Relaxed structures: Ni(001) on ZrO2(210) (polar orthorhombic hafnia structure)

The metal film is strained to fit the substrate, and the learned potential PET-MAD placed it. DFT then relaxed the substrate's upper half and the film's two nearest planes, with the rest of the film rigid.

The strained film alone (40 Ni atoms), relaxed in r2SCAN+rVV10:
40
Lattice="0 5.0843 0 -11.4129 0 0 0 0 26.7167" pbc="T T F"
Ni -5.9 1.184 15.711
Ni -1.436 1.188 15.71
Ni -5.904 3.73 15.712
Ni -1.426 3.721 15.705
Ni -3.685 2.445 16.007
Ni -10.714 2.452 16
Ni -8.031 2.453 16.005
Ni -10.717 4.992 16.005
Ni -8.031 4.995 16.007
Ni -3.673 4.989 16.004
Ni -9.375 1.181 17.635
Ni -9.376 3.721 17.636
Ni -7.09 1.182 17.787
Ni -4.804 1.173 17.768
Ni -2.532 1.175 17.762
Ni -0.246 1.181 17.785
Ni -7.091 3.724 17.791
Ni -4.805 3.719 17.766
Ni -2.534 3.718 17.763
Ni -0.246 3.72 17.788
Ni -10.516 2.449 19.529
Ni -8.234 2.449 19.529
Ni -5.951 2.449 19.529
Ni -3.668 2.449 19.529
Ni -1.386 2.449 19.529
Ni -10.516 4.991 19.529
Ni -8.234 4.991 19.529
Ni -5.951 4.991 19.529
Ni -3.668 4.991 19.529
Ni -1.386 4.991 19.529
Ni -9.375 1.178 21.263
Ni -7.092 1.178 21.263
Ni -4.81 1.178 21.263
Ni -2.527 1.178 21.263
Ni -0.245 1.178 21.263
Ni -9.375 3.72 21.263
Ni -7.092 3.72 21.263
Ni -4.81 3.72 21.263
Ni -2.527 3.72 21.263
Ni -0.245 3.72 21.263

The substrate's slab alone (32 O and 16 Zr atoms), relaxed in r2SCAN+rVV10:
48
Lattice="0 5.0843 0 -11.4129 0 0 0 0 26.7167" pbc="T T F"
O -1.14 0.905 5.537
O -6.975 1.186 5.5
Zr -5.427 0.148 6.143
O -3.834 1.357 6.307
Zr -11.19 2.089 6.309
O -9.582 0.937 6.485
O -3.708 3.948 6.546
O -9.53 3.463 6.622
Zr -7.883 2.297 6.917
O -6.193 3.498 6.89
Zr -2.205 0.109 7.046
O -0.918 3.475 7.254
O -5.745 0.954 7.963
O -0.275 0.999 8.043
Zr -4.341 2.63 7.973
Zr -9.827 4.919 8.22
O -8.247 1.211 8.626
O -2.832 1.285 8.72
O -8.144 3.771 8.846
O -2.765 3.809 9.026
Zr -1.084 2.549 9.271
O -10.61 3.28 9.332
Zr -6.64 0.007 9.559
O -5.507 3.253 9.575
O -10.098 0.754 10.287
Zr -8.906 2.48 10.34
Zr -2.984 0.078 10.595
O -4.902 0.753 10.562
O -1.333 1.314 10.899
O -7.379 1.206 11.067
O -1.276 3.873 11.183
O -7.277 3.732 11.284
Zr -5.676 2.395 11.679
O -3.824 3.588 11.843
O -9.779 3.515 11.924
Zr -11.181 0.106 11.955
O -3.202 0.995 12.627
Zr -1.909 2.693 12.857
O -9.332 0.975 12.969
Zr -7.628 4.842 12.971
O -5.994 0.941 13.276
O -0.407 1.435 13.368
O -5.928 3.501 13.414
O -0.264 3.927 13.601
Zr -4.329 4.671 13.564
Zr -10.09 2.708 13.743
O -2.96 3.502 14.357
O -8.55 3.749 14.394

The strained film alone (40 Ni atoms), relaxed in r2SCAN+rVV10:
40
Lattice="0 5.0843 0 -11.4129 0 0 0 0 26.7167" pbc="T T F"
Ni -10.303 0.336 16.525
Ni -8.02 0.336 16.525
Ni -5.738 0.336 16.525
Ni -3.455 0.336 16.525
Ni -1.172 0.336 16.525
Ni -10.303 2.878 16.525
Ni -8.02 2.878 16.525
Ni -5.738 2.878 16.525
Ni -3.455 2.878 16.525
Ni -1.172 2.878 16.525
Ni -9.161 1.607 18.232
Ni -6.878 1.607 18.232
Ni -4.596 1.607 18.232
Ni -2.313 1.607 18.232
Ni -0.031 1.607 18.232
Ni -9.161 4.149 18.232
Ni -6.878 4.149 18.232
Ni -4.596 4.149 18.232
Ni -2.313 4.149 18.232
Ni -0.031 4.149 18.232
Ni -10.303 0.335 20.022
Ni -8.02 0.335 20.022
Ni -5.738 0.335 20.022
Ni -3.455 0.335 20.022
Ni -1.173 0.335 20.022
Ni -10.303 2.877 20.022
Ni -8.02 2.877 20.022
Ni -5.738 2.877 20.022
Ni -3.455 2.877 20.022
Ni -1.173 2.877 20.022
Ni -9.161 1.606 21.755
Ni -6.879 1.606 21.755
Ni -4.596 1.606 21.755
Ni -2.314 1.606 21.755
Ni -0.031 1.606 21.755
Ni -9.161 4.148 21.755
Ni -6.879 4.148 21.755
Ni -4.596 4.148 21.755
Ni -2.314 4.148 21.755
Ni -0.031 4.148 21.755
